Relaxed structures from a DFT study of Bi on Mo's site at the 1/2⟨111⟩ screw dislocation in Mo (Im-3m)

They can include metastable forms and reference structures, such as a clean host or a free molecule. Learned potentials proposed many of the starting structures, and made any amorphous part.

The defect in the dipole's cell (BiMo692), relaxed in PBEsol with the first 510 atoms held:
693
Lattice="26.8772 -24.396 1.3538 26.8772 24.396 -1.3538 0 0 8.1315" pbc="T T T"
Mo 27.551 21.079 -1.038
Mo 37.763 12.198 -0.619
Mo 14.741 12.197 -0.55
Mo 18.612 9.994 -0.378
Mo 33.944 9.976 -0.445
Mo 18.611 14.401 -0.379
Mo 33.944 14.419 -0.445
Mo 18.619 5.584 -0.28
Mo 22.465 7.778 -0.258
Mo 30.125 7.75 -0.296
Mo 26.304 9.98 -0.275
Mo 22.466 12.197 -0.3
Mo 30.128 12.197 -0.337
Mo 26.304 14.414 -0.275
Mo 22.464 16.616 -0.258
Mo 30.125 16.645 -0.294
Mo 30.104 3.303 -0.164
Mo 26.291 5.543 -0.197
Mo 26.291 18.851 -0.195
Mo 30.104 21.093 -0.162
Mo 18.591 1.157 -0.052
Mo 9.552 3.385 -0.087
Mo 22.445 3.35 -0.132
Mo 44.13 5.527 -0.096
Mo 26.25 1.105 -0.048
Mo 26.25 23.29 -0.046
Mo 40.315 3.336 0.076
Mo 9.573 7.785 0.066
Mo 33.864 -3.379 0.217
Mo 18.54 -3.298 0.217
Mo 37.721 -1.165 0.218
Mo 14.756 -1.093 0.219
Mo 40.31 7.77 0.152
Mo 46.767 -3.369 0.291
Mo 13.46 5.582 0.335
Mo 13.452 9.99 0.295
Mo 36.489 9.981 0.348
Mo 36.489 14.414 0.348
Mo 42.921 -1.168 0.367
Mo 4.481 -1.073 0.375
Mo 50.574 -1.123 0.409
Mo 36.49 5.544 0.408
Mo 14.707 -5.544 0.492
Mo 46.715 1.072 0.525
Mo 8.275 1.167 0.533
Mo 17.328 7.789 0.514
Mo 32.672 7.75 0.537
Mo 17.321 12.197 0.467
Mo 32.672 12.197 0.495
Mo 32.671 16.646 0.538
Mo 37.745 -9.991 0.606
Mo 37.737 -5.582 0.565
Mo 21.183 9.991 0.593
Mo 28.854 9.975 0.601
Mo 25.027 12.197 0.622
Mo 21.183 14.403 0.593
Mo 28.854 14.42 0.602
Mo 10.887 -7.77 0.749
Mo 36.44 1.092 0.681
Mo 13.476 1.164 0.683
Mo 32.656 3.297 0.683
Mo 17.332 3.379 0.684
Mo 28.844 5.531 0.683
Mo 21.181 5.573 0.682
Mo 25.023 7.767 0.661
Mo 25.022 16.627 0.661
Mo 21.18 18.821 0.681
Mo 28.843 18.864 0.685
Mo 41.624 -7.786 0.834
Mo 10.882 -3.336 0.824
Mo 28.804 1.088 0.845
Mo 24.998 3.333 0.777
Mo 42.866 3.307 0.773
Mo 8.274 5.585 0.841
Mo 24.997 21.062 0.779
Mo 24.946 -1.106 0.948
Mo 21.143 1.14 0.86
Mo 42.856 7.758 0.922
Mo 7.066 -5.528 0.996
Mo 41.644 -3.385 0.987
Mo 32.605 -1.158 0.952
Mo 17.288 -1.068 1.019
Mo 45.495 -5.585 1.072
Mo 39.037 1.108 1.125
Mo 12.16 3.405 1.129
Mo 39.036 5.555 1.128
Mo 12.16 7.783 1.13
Mo 39.037 9.986 1.128
Mo 49.321 -3.351 1.222
Mo 7.031 -1.067 1.238
Mo 17.254 -5.528 1.26
Mo 36.428 -3.385 1.264
Mo 45.468 -1.158 1.301
Mo 35.217 7.758 1.334
Mo 16.033 9.992 1.327
Mo 35.216 12.198 1.302
Mo 16.033 14.403 1.326
Mo 35.217 16.638 1.335
Mo 36.449 -7.785 1.418
Mo 13.438 -3.337 1.432
Mo 3.176 1.141 1.397
Mo 49.269 1.088 1.41
Mo 16.046 5.584 1.418
Mo 31.4 9.973 1.448
Mo 31.4 14.422 1.449
Mo 13.434 -12.198 1.52
Mo 13.433 -7.771 1.506
Mo 35.207 3.307 1.482
Mo 31.394 5.524 1.536
Mo 19.9 7.787 1.502
Mo 23.747 9.985 1.53
Mo 19.897 12.197 1.456
Mo 27.58 12.197 1.513
Mo 23.747 14.409 1.53
Mo 19.899 16.607 1.502
Mo 31.394 18.871 1.538
Mo 40.328 -9.991 1.648
Mo 41.633 1.091 1.572
Mo 10.846 1.166 1.581
Mo 45.417 3.297 1.571
Mo 6.988 3.379 1.576
Mo 19.891 3.368 1.649
Mo 23.737 5.558 1.61
Mo 27.576 7.757 1.552
Mo 27.576 16.637 1.553
Mo 23.736 18.836 1.611
Mo 40.336 -5.583 1.687
Mo 31.358 1.073 1.729
Mo 16.045 1.166 1.726
Mo 27.551 3.316 1.671
Mo 27.551 21.079 1.672
Mo 27.5 -23.273 1.845
Mo 9.613 -5.544 1.763
Mo 27.5 -1.123 1.845
Mo 23.697 1.122 1.766
Mo 41.583 5.543 1.848
Mo 44.204 -7.79 1.866
Mo 35.151 -1.167 1.885
Mo 19.838 -1.074 1.882
Mo 10.861 5.582 1.923
Mo 41.585 9.981 1.909
Mo 44.208 -3.379 2.035
Mo 5.78 -3.297 2.04
Mo 40.35 -1.167 2.029
Mo 9.564 -1.092 2.039
Mo 15.989 -3.308 2.129
Mo 37.763 7.77 2.105
Mo 37.763 12.198 2.091
Mo 35.15 -5.585 2.193
Mo 1.927 -1.089 2.201
Mo 48.02 -1.142 2.214
Mo 37.759 3.336 2.178
Mo 14.747 7.785 2.193
Mo 14.741 12.197 2.161
Mo 15.98 -7.759 2.277
Mo 51.823 1.105 2.303
Mo 5.729 1.157 2.31
Mo 14.768 3.384 2.347
Mo 18.612 9.994 2.332
Mo 33.944 9.976 2.265
Mo 18.611 14.401 2.332
Mo 33.944 14.419 2.266
Mo 44.165 1.067 2.373
Mo 33.943 5.527 2.351
Mo 18.619 5.584 2.431
Mo 30.125 7.75 2.415
Mo 26.304 9.98 2.436
Mo 22.466 12.197 2.411
Mo 30.128 12.197 2.373
Mo 26.304 14.414 2.436
Mo 30.125 16.645 2.417
Mo 39.037 -12.198 2.483
Mo 12.16 -9.986 2.483
Mo 39.036 -7.784 2.481
Mo 12.16 -5.555 2.483
Mo 39.037 -3.406 2.482
Mo 12.159 -1.109 2.486
Mo 30.104 3.303 2.546
Mo 26.291 5.543 2.514
Mo 22.465 7.778 2.452
Mo 22.464 16.616 2.452
Mo 26.291 18.851 2.515
Mo 30.104 21.093 2.549
Mo 33.908 1.067 2.592
Mo 9.552 3.385 2.624
Mo 22.445 3.35 2.579
Mo 44.13 5.527 2.615
Mo 26.25 1.105 2.663
Mo 18.591 1.157 2.659
Mo 26.25 23.29 2.665
Mo 42.922 -5.586 2.769
Mo 8.331 -3.307 2.838
Mo 22.392 -1.089 2.766
Mo 30.053 -1.141 2.751
Mo 40.315 3.336 2.786
Mo 9.573 7.785 2.777
Mo 33.864 -3.379 2.928
Mo 18.54 -3.298 2.928
Mo 37.721 -1.165 2.929
Mo 14.756 -1.093 2.93
Mo 40.31 7.77 2.862
Mo 46.767 -3.369 3.001
Mo 13.46 5.582 3.046
Mo 13.452 9.99 3.005
Mo 42.921 -1.168 3.078
Mo 4.481 -1.073 3.086
Mo 50.574 -1.123 3.12
Mo 36.49 5.544 3.118
Mo 36.489 9.981 3.058
Mo 36.489 14.414 3.059
Mo 14.707 -5.544 3.203
Mo 46.715 1.072 3.236
Mo 8.275 1.167 3.243
Mo 17.328 7.789 3.224
Mo 32.672 7.75 3.247
Mo 17.321 12.197 3.178
Mo 32.672 12.197 3.205
Mo 32.671 16.646 3.249
Mo 37.745 -14.406 3.317
Mo 14.708 -9.982 3.263
Mo 37.745 -9.991 3.316
Mo 37.737 -5.582 3.276
Mo 21.183 9.991 3.303
Mo 28.854 9.975 3.312
Mo 25.027 12.197 3.332
Mo 21.183 14.403 3.303
Mo 28.854 14.42 3.313
Mo 36.441 1.092 3.392
Mo 13.476 1.164 3.394
Mo 32.656 3.297 3.394
Mo 17.332 3.379 3.394
Mo 28.844 5.531 3.393
Mo 21.181 5.573 3.393
Mo 25.023 7.767 3.371
Mo 25.022 16.627 3.372
Mo 21.18 18.821 3.392
Mo 28.844 18.864 3.396
Mo 10.887 -7.77 3.459
Mo 41.624 -7.786 3.545
Mo 10.882 -3.336 3.535
Mo 24.998 3.333 3.488
Mo 42.866 3.307 3.483
Mo 24.997 21.062 3.489
Mo 21.143 1.14 3.571
Mo 28.804 1.088 3.556
Mo 8.274 5.585 3.552
Mo 42.856 7.758 3.633
Mo 7.066 -5.528 3.707
Mo 41.644 -3.385 3.697
Mo 32.605 -1.158 3.663
Mo 17.288 -1.068 3.73
Mo 24.946 -1.106 3.658
Mo 45.495 -5.585 3.782
Mo 39.037 1.108 3.835
Mo 12.16 3.405 3.839
Mo 39.036 5.555 3.839
Mo 12.16 7.783 3.84
Mo 39.037 9.986 3.839
Mo 49.321 -3.351 3.932
Mo 7.031 -1.067 3.949
Mo 17.254 -5.528 3.97
Mo 36.429 -3.385 3.975
Mo 45.468 -1.158 4.011
Mo 35.217 7.758 4.045
Mo 16.033 9.992 4.037
Mo 35.216 12.198 4.013
Mo 16.033 14.403 4.036
Mo 35.217 16.638 4.045
Mo 36.449 -7.785 4.129
Mo 13.438 -3.337 4.143
Mo 3.176 1.141 4.108
Mo 49.269 1.088 4.12
Mo 16.046 5.584 4.129
Mo 13.434 -12.198 4.23
Mo 13.433 -7.771 4.217
Mo 35.207 3.307 4.193
Mo 31.394 5.524 4.246
Mo 19.9 7.787 4.213
Mo 23.747 9.985 4.24
Mo 31.4 9.973 4.158
Mo 19.897 12.197 4.166
Mo 27.58 12.197 4.223
Mo 23.747 14.409 4.24
Mo 31.4 14.422 4.159
Mo 19.899 16.607 4.212
Mo 31.394 18.871 4.248
Mo 41.633 1.091 4.283
Mo 10.846 1.166 4.292
Mo 45.417 3.297 4.281
Mo 6.988 3.379 4.286
Mo 23.737 5.558 4.321
Mo 27.576 7.757 4.262
Mo 27.576 16.637 4.264
Mo 23.736 18.836 4.321
Mo 40.328 -9.991 4.359
Mo 40.336 -5.583 4.398
Mo 31.358 1.073 4.439
Mo 16.045 1.166 4.437
Mo 27.551 3.316 4.381
Mo 19.891 3.368 4.359
Mo 27.551 21.079 4.383
Mo 9.613 -5.544 4.473
Mo 23.697 1.122 4.476
Mo 27.5 -23.273 4.556
Mo 44.204 -7.79 4.576
Mo 35.151 -1.167 4.596
Mo 19.838 -1.074 4.593
Mo 27.5 -1.123 4.556
Mo 41.583 5.543 4.558
Mo 10.861 5.582 4.634
Mo 41.585 9.981 4.619
Mo 44.209 -3.379 4.746
Mo 40.351 -1.167 4.739
Mo 9.564 -1.092 4.749
Mo 5.78 -3.298 4.751
Mo 15.989 -3.308 4.839
Mo 37.763 7.77 4.815
Mo 37.763 12.198 4.802
Mo 35.15 -5.585 4.903
Mo 1.927 -1.089 4.911
Mo 48.02 -1.142 4.924
Mo 37.759 3.336 4.889
Mo 14.747 7.785 4.903
Mo 14.741 12.197 4.871
Mo 15.98 -7.759 4.987
Mo 51.823 1.105 5.013
Mo 5.729 1.157 5.021
Mo 18.612 9.994 5.043
Mo 33.944 9.976 4.976
Mo 18.611 14.401 5.042
Mo 33.944 14.419 4.976
Mo 44.165 1.067 5.083
Mo 14.768 3.384 5.058
Mo 33.943 5.527 5.062
Mo 18.619 5.584 5.141
Mo 30.125 7.75 5.125
Mo 26.304 9.98 5.146
Mo 22.466 12.197 5.121
Mo 30.128 12.197 5.084
Mo 26.304 14.414 5.146
Mo 30.125 16.645 5.127
Mo 39.037 -12.198 5.193
Mo 12.16 -9.986 5.193
Mo 39.036 -7.784 5.192
Mo 12.16 -5.555 5.193
Mo 39.037 -3.406 5.193
Mo 12.159 -1.109 5.196
Mo 26.291 5.543 5.224
Mo 22.465 7.778 5.163
Mo 22.464 16.616 5.163
Mo 26.291 18.851 5.226
Mo 33.908 1.067 5.302
Mo 30.104 3.303 5.257
Mo 9.552 3.385 5.334
Mo 22.445 3.35 5.289
Mo 44.13 5.527 5.325
Mo 30.104 21.093 5.259
Mo 26.25 1.105 5.373
Mo 18.591 1.157 5.369
Mo 26.25 23.29 5.375
Mo 42.922 -5.586 5.48
Mo 8.331 -3.307 5.549
Mo 22.392 -1.089 5.476
Mo 30.053 -1.141 5.462
Mo 40.315 3.336 5.497
Mo 9.573 7.785 5.487
Mo 33.864 -3.379 5.638
Mo 18.54 -3.298 5.638
Mo 37.721 -1.164 5.639
Mo 14.756 -1.093 5.64
Mo 40.31 7.77 5.573
Mo 46.767 -3.369 5.712
Mo 13.452 9.99 5.716
Mo 42.921 -1.168 5.788
Mo 4.481 -1.073 5.796
Mo 50.574 -1.123 5.83
Mo 36.49 5.544 5.829
Mo 13.46 5.582 5.756
Mo 36.489 9.981 5.769
Mo 36.489 14.414 5.769
Mo 14.707 -5.544 5.913
Mo 46.715 1.072 5.946
Mo 17.328 7.789 5.935
Mo 17.321 12.197 5.888
Mo 32.672 12.197 5.916
Mo 37.745 -14.406 6.027
Mo 14.708 -9.982 5.973
Mo 37.745 -9.991 6.027
Mo 37.737 -5.582 5.986
Mo 8.275 1.167 5.954
Mo 32.672 7.75 5.958
Mo 21.183 9.991 6.014
Mo 28.854 9.975 6.022
Mo 25.027 12.197 6.043
Mo 21.183 14.403 6.014
Mo 28.854 14.42 6.024
Mo 32.671 16.646 5.96
Mo 36.44 1.092 6.102
Mo 13.476 1.164 6.105
Mo 32.656 3.297 6.104
Mo 17.332 3.379 6.105
Mo 28.844 5.531 6.104
Mo 21.181 5.573 6.103
Mo 25.023 7.767 6.082
Mo 25.022 16.627 6.083
Mo 21.18 18.821 6.103
Mo 28.844 18.864 6.107
Mo 10.887 -7.77 6.17
Mo 10.882 -3.336 6.245
Mo 24.998 3.333 6.198
Mo 42.866 3.307 6.194
Mo 24.997 21.062 6.2
Mo 41.624 -7.786 6.255
Mo 21.143 1.14 6.281
Mo 28.804 1.088 6.266
Mo 8.274 5.585 6.262
Mo 42.856 7.758 6.343
Mo 7.066 -5.528 6.417
Mo 41.644 -3.385 6.408
Mo 32.605 -1.158 6.374
Mo 17.288 -1.068 6.44
Mo 24.946 -1.106 6.369
Mo 45.495 -5.585 6.493
Mo 39.037 1.108 6.546
Mo 39.036 5.555 6.55
Mo 39.037 9.986 6.549
Mo 49.321 -3.351 6.643
Mo 12.16 3.405 6.55
Mo 12.16 7.783 6.551
Mo 17.254 -5.528 6.681
Mo 36.428 -3.385 6.685
Mo 45.468 -1.158 6.722
Mo 7.031 -1.067 6.659
Mo 16.033 9.992 6.748
Mo 35.216 12.198 6.724
Mo 16.033 14.403 6.747
Mo 36.449 -7.785 6.839
Mo 3.176 1.141 6.819
Mo 49.269 1.088 6.83
Mo 16.046 5.584 6.839
Mo 35.217 7.758 6.756
Mo 35.217 16.638 6.756
Mo 13.434 -12.198 6.941
Mo 13.433 -7.771 6.927
Mo 13.438 -3.337 6.854
Mo 35.207 3.307 6.903
Mo 19.9 7.787 6.924
Mo 31.4 9.973 6.869
Mo 19.897 12.197 6.877
Mo 27.58 12.197 6.934
Mo 31.4 14.422 6.87
Mo 19.899 16.607 6.923
Mo 41.633 1.091 6.994
Mo 10.846 1.166 7.003
Mo 45.417 3.297 6.992
Mo 6.988 3.379 6.997
Mo 31.394 5.524 6.957
Mo 23.737 5.558 7.032
Mo 27.576 7.757 6.973
Mo 23.747 9.985 6.951
Mo 23.747 14.409 6.951
Mo 27.576 16.637 6.974
Mo 23.736 18.836 7.032
Mo 31.394 18.871 6.959
Mo 40.328 -9.991 7.069
Mo 40.336 -5.583 7.108
Mo 31.358 1.073 7.149
Mo 16.045 1.166 7.148
Mo 27.551 3.316 7.092
Mo 19.891 3.368 7.07
Mo 9.613 -5.544 7.184
Mo 23.697 1.122 7.187
Mo 27.5 -23.273 7.266
Mo 44.204 -7.79 7.287
Mo 35.152 -1.167 7.306
Mo 19.838 -1.074 7.304
Mo 27.5 -1.123 7.266
Mo 41.583 5.543 7.269
Mo 10.861 5.582 7.345
Mo 41.585 9.981 7.329
Mo 40.351 -1.167 7.449
Mo 44.209 -3.379 7.457
Mo 5.78 -3.297 7.462
Mo 15.989 -3.308 7.55
Mo 9.564 -1.092 7.46
Mo 37.763 7.77 7.526
Mo 35.15 -5.585 7.614
Mo 1.927 -1.089 7.622
Mo 48.02 -1.142 7.634
Mo 37.759 3.336 7.599
Mo 14.747 7.785 7.614
Mo 15.98 -7.759 7.698
Mo 51.823 1.105 7.724
Mo 5.729 1.157 7.732
Mo 44.165 1.067 7.793
Mo 14.768 3.384 7.769
Mo 33.943 5.527 7.772
Mo 39.037 -12.198 7.903
Mo 12.16 -9.986 7.904
Mo 39.036 -7.784 7.902
Mo 12.16 -5.555 7.904
Mo 39.037 -3.406 7.904
Mo 12.159 -1.109 7.907
Mo 33.908 1.067 8.012
Mo 42.922 -5.586 8.191
Mo 22.392 -1.089 8.187
Mo 30.053 -1.141 8.172
Mo 8.33 -3.307 8.26
Mo 37.745 -14.406 8.737
Mo 14.708 -9.982 8.684
Mo 4.432 3.364 0.61
Mo 46.678 5.522 0.719
Mo 28.753 -3.346 1.033
Mo 24.904 -18.86 1.095
Mo 24.903 -5.537 1.096
Mo 21.091 -3.303 1.064
Mo 32.582 -18.815 1.183
Mo 21.066 -16.651 1.193
Mo 28.741 -16.631 1.156
Mo 24.884 -14.432 1.165
Mo 21.052 -12.198 1.235
Mo 28.748 -12.198 1.193
Mo 24.884 -9.964 1.165
Mo 28.74 -7.765 1.156
Mo 21.066 -7.746 1.195
Mo 32.581 -5.581 1.181
Mo 17.248 -14.421 1.345
Mo 32.593 -14.404 1.277
Mo 17.248 -9.976 1.346
Mo 32.593 -9.992 1.277
Mo 36.458 -12.198 1.45
Mo 23.644 -21.083 1.938
Mo 23.644 -3.314 1.94
Mo 27.462 -18.844 1.999
Mo 27.494 -14.488 2.046
Mo 27.494 -9.907 2.046
Mo 27.461 -5.553 2.001
Mo 31.308 -3.364 1.963
Mo 23.612 -16.654 2.053
Mo 31.302 -16.613 2.109
Mo 23.528 -12.198 2.07
Mo 31.301 -7.783 2.108
Mo 23.612 -7.742 2.055
Mo 19.801 -5.523 2.075
Mo 19.79 -14.424 2.162
Mo 31.32 -12.198 2.152
Mo 19.79 -9.973 2.163
Mo 35.167 -14.404 2.285
Mo 15.976 -12.199 2.31
Mo 35.167 -9.993 2.284
Mo 47.967 3.298 2.417
Mo 26.199 -21.067 2.832
Mo 26.198 -3.33 2.833
Mo 22.351 -18.868 2.927
Mo 30.018 -18.825 2.928
Mo 26.174 -16.653 2.948
Mo 26.173 -7.743 2.949
Mo 30.018 -5.571 2.928
Mo 22.351 -5.529 2.93
Mo 22.321 -14.433 3.009
Mo 30.036 -14.417 3.019
Bi 26.178 -12.198 2.992
Mo 22.322 -9.963 3.01
Mo 30.036 -9.979 3.019
Mo 18.521 -16.649 3.073
Mo 33.873 -16.608 3.099
Mo 18.521 -12.198 3.114
Mo 33.879 -12.198 3.144
Mo 33.872 -7.788 3.097
Mo 18.522 -7.749 3.074
Mo 4.431 3.367 3.32
Mo 46.677 5.521 3.429
Mo 28.754 -21.049 3.743
Mo 28.753 -3.347 3.743
Mo 24.904 -18.858 3.806
Mo 24.903 -5.538 3.808
Mo 21.09 -3.3 3.774
Mo 32.581 -18.814 3.893
Mo 21.066 -16.651 3.905
Mo 28.742 -16.633 3.873
Mo 24.848 -14.492 3.915
Mo 28.823 -12.197 3.949
Mo 24.848 -9.904 3.916
Mo 28.742 -7.764 3.873
Mo 21.067 -7.746 3.907
Mo 32.58 -5.582 3.891
Mo 32.592 -14.404 3.99
Mo 21.051 -12.198 3.953
Mo 32.592 -9.992 3.989
Mo 17.25 -14.42 4.056
Mo 17.25 -9.977 4.056
Mo 36.461 -12.198 4.16
Mo 23.644 -21.084 4.648
Mo 23.644 -3.313 4.65
Mo 27.462 -18.844 4.712
Mo 27.462 -5.552 4.713
Mo 31.307 -3.367 4.673
Mo 23.613 -16.651 4.771
Mo 31.303 -16.614 4.821
Mo 27.458 -14.423 4.801
Mo 23.597 -12.198 4.82
Mo 27.458 -9.972 4.801
Mo 31.302 -7.782 4.821
Mo 23.613 -7.745 4.772
Mo 19.799 -5.522 4.785
Mo 19.789 -14.425 4.873
Mo 31.315 -12.198 4.868
Mo 19.79 -9.972 4.874
Mo 35.168 -14.404 4.995
Mo 15.979 -12.198 5.02
Mo 35.168 -9.992 4.994
Mo 47.969 3.302 5.128
Mo 26.199 -21.065 5.543
Mo 26.198 -3.331 5.545
Mo 22.347 -18.875 5.639
Mo 30.02 -18.827 5.64
Mo 30.019 -5.569 5.639
Mo 22.347 -5.522 5.641
Mo 26.177 -16.645 5.664
Mo 22.326 -14.428 5.725
Mo 30.029 -14.416 5.735
Mo 22.326 -9.968 5.727
Mo 30.029 -9.981 5.735
Mo 26.176 -7.751 5.666
Mo 18.523 -16.649 5.783
Mo 33.872 -16.607 5.81
Mo 18.519 -12.198 5.826
Mo 26.17 -12.198 5.781
Mo 33.872 -7.789 5.809
Mo 18.523 -7.749 5.785
Mo 33.886 -12.198 5.857
Mo 4.431 3.368 6.032
Mo 46.675 5.521 6.141
Mo 28.753 -21.051 6.451
Mo 24.902 -18.857 6.514
Mo 24.902 -5.539 6.516
Mo 21.092 -3.303 6.485
Mo 28.752 -3.345 6.452
Mo 32.584 -18.815 6.601
Mo 21.069 -16.651 6.613
Mo 28.733 -16.617 6.575
Mo 24.881 -14.435 6.603
Mo 28.756 -12.198 6.631
Mo 24.881 -9.961 6.603
Mo 28.732 -7.779 6.575
Mo 21.069 -7.746 6.615
Mo 32.583 -5.581 6.6
Mo 32.591 -14.401 6.697
Mo 21.069 -12.198 6.654
Mo 32.591 -9.996 6.697
Mo 17.248 -14.423 6.764
Mo 17.248 -9.974 6.765
Mo 36.457 -12.198 6.87
Mo 23.645 -21.086 7.36
Mo 27.464 -18.841 7.423
Mo 27.464 -5.555 7.425
Mo 31.306 -3.368 7.384
Mo 23.645 -3.311 7.363
Mo 23.621 -16.638 7.483
Mo 31.3 -16.614 7.533
Mo 27.461 -14.431 7.494
Mo 23.594 -12.198 7.514
Mo 27.461 -9.965 7.495
Mo 23.621 -7.758 7.485
Mo 31.299 -7.782 7.532
Mo 19.798 -5.522 7.498
Mo 19.79 -14.422 7.585
Mo 31.301 -12.198 7.58
Mo 19.791 -9.975 7.586
Mo 35.169 -14.406 7.708
Mo 15.98 -12.198 7.731
Mo 35.169 -9.991 7.707
Mo 47.969 3.301 7.839
Mo 26.2 -21.065 8.252
Mo 22.35 -18.87 8.347
Mo 30.022 -18.832 8.347
Mo 26.169 -12.198 8.333
Mo 30.022 -5.564 8.346
Mo 22.35 -5.527 8.349
Mo 26.199 -3.331 8.254
Mo 26.173 -16.646 8.364
Mo 22.329 -14.431 8.425
Mo 30.031 -14.411 8.435
Mo 22.329 -9.965 8.426
Mo 30.03 -9.985 8.435
Mo 26.172 -7.749 8.365
Mo 18.522 -16.648 8.493
Mo 33.872 -16.608 8.519
Mo 18.512 -12.198 8.534
Mo 33.871 -7.788 8.517
Mo 18.522 -7.75 8.495
Mo 33.882 -12.198 8.564
Mo 28.754 -21.05 9.164
